Relaxed structures from a DFT study of Ni(CH2CHCH2) adsorbed on Al/Ni-terminated NiAl(110) precovered with 12.8 Al per nm²

They can include metastable forms and reference structures, such as a clean host or a free molecule. Learned potentials proposed many of the starting structures, and made any amorphous part.

A slab (Al44C3H5Ni33), relaxed in rev-vdW-DF2 with the first 32 atoms held:
85
Lattice="9.9787 0 0 -3.3262 9.408 0 0 0 25" pbc="T T F"
Ni 0 0 6
Al 2.495 0 6
Ni 4.989 0 6
Al 7.484 0 6
Al -0.832 2.352 6
Ni 1.663 2.352 6
Al 4.158 2.352 6
Ni 6.652 2.352 6
Ni -1.663 4.704 6
Al 0.832 4.704 6
Ni 3.326 4.704 6
Al 5.821 4.704 6
Al -2.495 7.056 6
Ni 0 7.056 6
Al 2.495 7.056 6
Ni 4.989 7.056 6
Al 0.832 1.176 8.037
Ni 3.326 1.176 8.037
Al 5.821 1.176 8.037
Ni 8.316 1.176 8.037
Ni 0 3.528 8.037
Al 2.495 3.528 8.037
Ni 4.989 3.528 8.037
Al 7.484 3.528 8.037
Al -0.832 5.88 8.037
Ni 1.663 5.88 8.037
Al 4.158 5.88 8.037
Ni 6.653 5.88 8.037
Ni -1.663 8.232 8.037
Al 0.832 8.232 8.037
Ni 3.326 8.232 8.037
Al 5.821 8.232 8.037
Al 4.161 2.353 10.041
Al 0.83 4.707 10.038
Ni 3.327 4.705 10.021
Al 5.819 4.694 10.03
Al 2.485 7.053 10.029
Ni 4.975 0.007 10.066
Al 7.492 0.021 10.077
Ni 1.659 2.347 10.069
Al 9.141 2.34 10.083
Ni 6.651 2.359 10.094
Ni -1.655 4.695 10.069
Al -2.482 7.071 10.075
Ni 0.005 7.058 10.09
Ni 4.994 7.066 10.079
Al -0.843 9.4 10.079
Ni 6.65 9.406 10.083
Ni 5.015 3.509 12.042
Ni 6.645 5.826 12.017
Ni 1.634 5.899 12.031
Ni 3.276 8.206 12.016
Al 0.838 1.192 12.116
Ni 3.334 1.225 12.078
Al 5.819 1.164 12.136
Ni 0.047 3.561 12.082
Al 2.524 3.568 12.059
Al -0.842 5.878 12.136
Al 4.143 5.859 12.079
Al 5.786 8.189 12.138
Ni 8.338 1.169 12.173
Al 7.518 3.526 12.15
Ni -1.682 8.254 12.158
Al 0.815 8.264 12.151
Al 4.03 2.469 14.134
Al 1.002 4.632 14.138
Al 5.742 4.758 14.069
Al 7.423 6.851 14.108
Al 2.567 6.997 14.058
Al 3.962 9.279 14.119
Al 2.582 0.19 14.186
Al -0.681 2.521 14.189
Al 6.589 9.35 14.547
Al 6.705 2.343 14.691
Al -0.03 7.104 14.693
Ni 5.029 7.103 14.745
Al 3.414 4.815 15.392
C 5.405 7.103 16.936
H 6.244 6.422 17.1
H 5.622 8.163 17.075
C 4.113 6.66 17.177
H 3.323 7.419 17.196
C 3.694 5.279 17.359
H 4.477 4.612 17.745
H 2.751 5.165 17.906

A slab (Al44C3H5Ni33), relaxed in rev-vdW-DF2 with the first 32 atoms held:
85
Lattice="9.9787 0 0 -3.3262 9.408 0 0 0 25" pbc="T T F"
Ni 0 0 6
Al 2.495 0 6
Ni 4.989 0 6
Al 7.484 0 6
Al -0.832 2.352 6
Ni 1.663 2.352 6
Al 4.158 2.352 6
Ni 6.652 2.352 6
Ni -1.663 4.704 6
Al 0.832 4.704 6
Ni 3.326 4.704 6
Al 5.821 4.704 6
Al -2.495 7.056 6
Ni 0 7.056 6
Al 2.495 7.056 6
Ni 4.989 7.056 6
Al 0.832 1.176 8.037
Ni 3.326 1.176 8.037
Al 5.821 1.176 8.037
Ni 8.316 1.176 8.037
Ni 0 3.528 8.037
Al 2.495 3.528 8.037
Ni 4.989 3.528 8.037
Al 7.484 3.528 8.037
Al -0.832 5.88 8.037
Ni 1.663 5.88 8.037
Al 4.158 5.88 8.037
Ni 6.653 5.88 8.037
Ni -1.663 8.232 8.037
Al 0.832 8.232 8.037
Ni 3.326 8.232 8.037
Al 5.821 8.232 8.037
Al 7.492 0.005 10.03
Al 9.147 2.349 10.04
Al 4.157 2.362 10.029
Ni 6.652 2.352 10.022
Al 5.818 4.705 10.038
Ni 9.973 0 10.093
Ni 1.651 2.364 10.066
Ni -1.66 4.711 10.069
Al 0.836 4.718 10.079
Ni 3.326 4.7 10.089
Al 2.485 7.039 10.075
Al -2.485 7.067 10.084
Ni 0.002 7.059 10.083
Ni 5.001 7.051 10.069
Al -0.849 9.394 10.078
Ni 1.655 9.401 10.079
Ni 3.335 1.234 12.016
Ni 8.342 1.159 12.038
Ni 4.962 3.55 12.028
Ni 3.376 8.258 12.017
Al 0.844 1.182 12.136
Al 5.836 1.196 12.082
Ni -0.043 3.506 12.076
Al 7.456 3.488 12.061
Ni 6.637 5.826 12.081
Al -0.845 5.869 12.116
Al 4.155 5.891 12.136
Al 5.835 8.201 12.15
Al 0.861 8.281 12.137
Al 2.46 3.534 12.15
Ni 1.636 5.893 12.161
Ni -1.648 8.215 12.177
Al 7.414 0.057 14.067
Al 2.557 0.231 14.121
Al 4.239 2.31 14.059
Al 9.003 2.43 14.13
Al 5.941 4.573 14.136
Al 2.669 7.187 14.11
Al 0.68 4.559 14.186
Al 7.376 6.856 14.189
Al 0.035 7.136 14.545
Al 3.268 4.72 14.696
Al -3.294 9.359 14.694
Ni 1.64 9.366 14.741
Al 6.587 2.24 15.382
C 1.77 9.027 16.939
H 0.837 8.478 17.078
H 2.687 8.454 17.097
C 5.097 0.983 17.186
H 4.122 1.484 17.21
C 6.268 1.826 17.356
H 7.159 1.302 17.726
H 6.08 2.756 17.904

A slab (Al44C3H5Ni33), relaxed in rev-vdW-DF2 with the first 32 atoms held:
85
Lattice="9.9787 0 0 -3.3262 9.408 0 0 0 25" pbc="T T F"
Ni 0 0 6
Al 2.495 0 6
Ni 4.989 0 6
Al 7.484 0 6
Al -0.832 2.352 6
Ni 1.663 2.352 6
Al 4.158 2.352 6
Ni 6.652 2.352 6
Ni -1.663 4.704 6
Al 0.832 4.704 6
Ni 3.326 4.704 6
Al 5.821 4.704 6
Al -2.495 7.056 6
Ni 0 7.056 6
Al 2.495 7.056 6
Ni 4.989 7.056 6
Al 0.832 1.176 8.037
Ni 3.326 1.176 8.037
Al 5.821 1.176 8.037
Ni 8.316 1.176 8.037
Ni 0 3.528 8.037
Al 2.495 3.528 8.037
Ni 4.989 3.528 8.037
Al 7.484 3.528 8.037
Al -0.832 5.88 8.037
Ni 1.663 5.88 8.037
Al 4.158 5.88 8.037
Ni 6.653 5.88 8.037
Ni -1.663 8.232 8.037
Al 0.832 8.232 8.037
Ni 3.326 8.232 8.037
Al 5.821 8.232 8.037
Al 7.495 0.003 10.048
Al 9.147 2.341 10.047
Al 4.165 2.36 10.045
Al 0.833 4.714 10.048
Al 5.815 4.693 10.043
Al 2.486 7.051 10.047
Ni 4.998 0.013 10.078
Ni 6.654 2.348 10.07
Ni 1.675 2.363 10.078
Ni 3.324 4.703 10.07
Ni 8.308 4.693 10.072
Ni 4.984 7.044 10.072
Al -2.487 7.064 10.072
Ni -0.003 7.06 10.079
Ni -3.32 9.405 10.078
Al -0.835 9.401 10.076
Ni 8.397 1.119 12.047
Ni -0.001 3.527 12.033
Ni 1.586 5.936 12.047
Ni 3.329 8.228 12.033
Al 0.869 1.192 12.12
Ni 3.356 1.215 12.065
Al 5.86 1.189 12.141
Ni 4.992 3.528 12.054
Al 7.484 3.49 12.133
Al 2.497 3.567 12.141
Ni 6.628 5.841 12.05
Al -0.867 5.864 12.118
Al 4.126 5.865 12.133
Al 5.82 8.191 12.117
Al 0.837 8.271 12.12
Ni -1.661 8.231 12.151
Al 4.121 2.295 14.095
Al -0.813 2.479 14.111
Al 0.807 4.577 14.111
Al 5.867 4.764 14.09
Al 7.387 6.915 14.147
Al 2.612 7.112 14.112
Al 4.049 9.338 14.11
Al 2.593 0.135 14.152
Al 0.002 0 14.599
Al 0.002 7.056 14.6
Al 6.707 2.302 14.974
Al 3.267 4.735 14.976
Ni 5.002 3.538 15.946
C 6 2.761 17.613
C 3.977 4.203 17.646
H 5.447 1.836 17.802
H 7.08 2.69 17.766
H 3.288 3.373 17.832
C 5.372 4.017 17.841
H 3.559 5.198 17.813
H 6.005 4.902 17.957

A slab (Al44C3H5Ni33), relaxed in rev-vdW-DF2 with the first 32 atoms held:
85
Lattice="9.9787 0 0 -3.3262 9.408 0 0 0 25" pbc="T T F"
Ni 0 0 6
Al 2.495 0 6
Ni 4.989 0 6
Al 7.484 0 6
Al -0.832 2.352 6
Ni 1.663 2.352 6
Al 4.158 2.352 6
Ni 6.652 2.352 6
Ni -1.663 4.704 6
Al 0.832 4.704 6
Ni 3.326 4.704 6
Al 5.821 4.704 6
Al -2.495 7.056 6
Ni 0 7.056 6
Al 2.495 7.056 6
Ni 4.989 7.056 6
Al 0.832 1.176 8.037
Ni 3.326 1.176 8.037
Al 5.821 1.176 8.037
Ni 8.316 1.176 8.037
Ni 0 3.528 8.037
Al 2.495 3.528 8.037
Ni 4.989 3.528 8.037
Al 7.484 3.528 8.037
Al -0.832 5.88 8.037
Ni 1.663 5.88 8.037
Al 4.158 5.88 8.037
Ni 6.653 5.88 8.037
Ni -1.663 8.232 8.037
Al 0.832 8.232 8.037
Ni 3.326 8.232 8.037
Al 5.821 8.232 8.037
Al 7.484 0.01 10.048
Al 9.137 2.348 10.047
Al 0.841 4.708 10.048
Al 2.494 7.046 10.047
Al -2.489 7.065 10.045
Al -0.839 9.398 10.043
Ni 9.976 0 10.07
Ni 1.656 2.34 10.072
Al 4.164 2.36 10.073
Ni 6.648 2.356 10.078
Ni -1.656 4.718 10.078
Ni 3.332 4.701 10.078
Al 5.816 4.697 10.075
Ni 0.001 7.053 10.07
Ni 5 7.067 10.078
Ni 1.654 9.398 10.072
Ni 8.236 1.232 12.047
Ni 0.001 3.525 12.034
Ni 1.742 5.824 12.047
Ni 3.324 8.232 12.034
Ni 3.299 1.137 12.052
Al 0.797 1.161 12.134
Al 5.783 1.16 12.118
Al 2.492 3.487 12.118
Al 7.487 3.567 12.12
Al -0.794 5.894 12.141
Al 4.194 5.896 12.12
Ni 6.68 5.919 12.063
Ni -1.662 8.233 12.053
Al 0.829 8.195 12.134
Al 5.822 8.272 12.141
Ni 4.989 3.528 12.151
Al 2.537 0.06 14.093
Al 4.059 2.212 14.147
Al -0.717 2.409 14.112
Al 0.721 4.636 14.111
Al 7.444 7 14.092
Al 2.511 7.183 14.111
Al 4.13 9.281 14.111
Al 5.917 4.84 14.152
Al 6.652 2.353 14.6
Al 3.327 4.704 14.6
Al 9.916 0.032 14.976
Al 0.052 7.007 14.975
Ni -1.657 8.239 15.946
C -0.693 7.44 17.624
C -2.724 8.871 17.633
H 0.176 0.454 17.809
H -1.245 6.509 17.786
H 0.384 7.372 17.796
H 6.565 8.037 17.793
C -1.333 8.688 17.855
H 2.619 0.167 17.998

A slab (Al44C3H5Ni33), relaxed in rev-vdW-DF2 with the first 32 atoms held:
85
Lattice="9.9787 0 0 -3.3262 9.408 0 0 0 25" pbc="T T F"
Ni 0 0 6
Al 2.495 0 6
Ni 4.989 0 6
Al 7.484 0 6
Al -0.832 2.352 6
Ni 1.663 2.352 6
Al 4.158 2.352 6
Ni 6.652 2.352 6
Ni -1.663 4.704 6
Al 0.832 4.704 6
Ni 3.326 4.704 6
Al 5.821 4.704 6
Al -2.495 7.056 6
Ni 0 7.056 6
Al 2.495 7.056 6
Ni 4.989 7.056 6
Al 0.832 1.176 8.037
Ni 3.326 1.176 8.037
Al 5.821 1.176 8.037
Ni 8.316 1.176 8.037
Ni 0 3.528 8.037
Al 2.495 3.528 8.037
Ni 4.989 3.528 8.037
Al 7.484 3.528 8.037
Al -0.832 5.88 8.037
Ni 1.663 5.88 8.037
Al 4.158 5.88 8.037
Ni 6.653 5.88 8.037
Ni -1.663 8.232 8.037
Al 0.832 8.232 8.037
Ni 3.326 8.232 8.037
Al 5.821 8.232 8.037
Al 4.161 2.351 10.038
Al 0.832 4.707 10.04
Ni 3.327 4.704 10.022
Al 5.822 4.694 10.029
Al 2.486 7.051 10.03
Ni 4.978 0.005 10.069
Al 7.493 0.017 10.075
Ni 1.66 2.345 10.069
Al 9.143 2.338 10.079
Ni 6.653 2.356 10.089
Ni -1.651 4.692 10.066
Al -2.477 7.07 10.078
Ni 0.006 7.056 10.093
Ni 4.998 7.063 10.079
Al -0.842 9.397 10.084
Ni 6.651 9.405 10.083
Ni 5.017 3.506 12.028
Ni 6.644 5.822 12.016
Ni 1.637 5.897 12.038
Ni 3.277 8.206 12.017
Al 0.845 1.187 12.116
Ni 3.342 1.23 12.081
Al 5.824 1.165 12.136
Ni 0.043 3.55 12.076
Al 2.523 3.568 12.061
Al -0.843 5.873 12.136
Al 4.143 5.859 12.082
Al 5.792 8.184 12.137
Al 0.818 8.263 12.15
Ni 8.343 1.163 12.161
Al 7.519 3.522 12.15
Ni -1.678 8.249 12.177
Al 4.037 2.483 14.136
Al 0.978 4.625 14.13
Al 5.741 4.747 14.058
Al 7.423 6.825 14.121
Al 2.566 6.999 14.068
Al 3.984 9.277 14.11
Al 2.603 0.199 14.189
Al -0.68 2.498 14.186
Al 6.618 9.328 14.545
Al 6.711 2.336 14.696
Al -0.031 7.105 14.693
Ni 5.013 7.098 14.741
Al 3.395 4.818 15.383
C 4.886 7.44 16.939
H 3.968 8.011 17.099
H 5.817 7.991 17.077
H 5.865 5.576 17.206
C 4.888 6.075 17.184
C 3.72 5.229 17.356
H 2.829 5.752 17.73
H 3.912 4.299 17.903
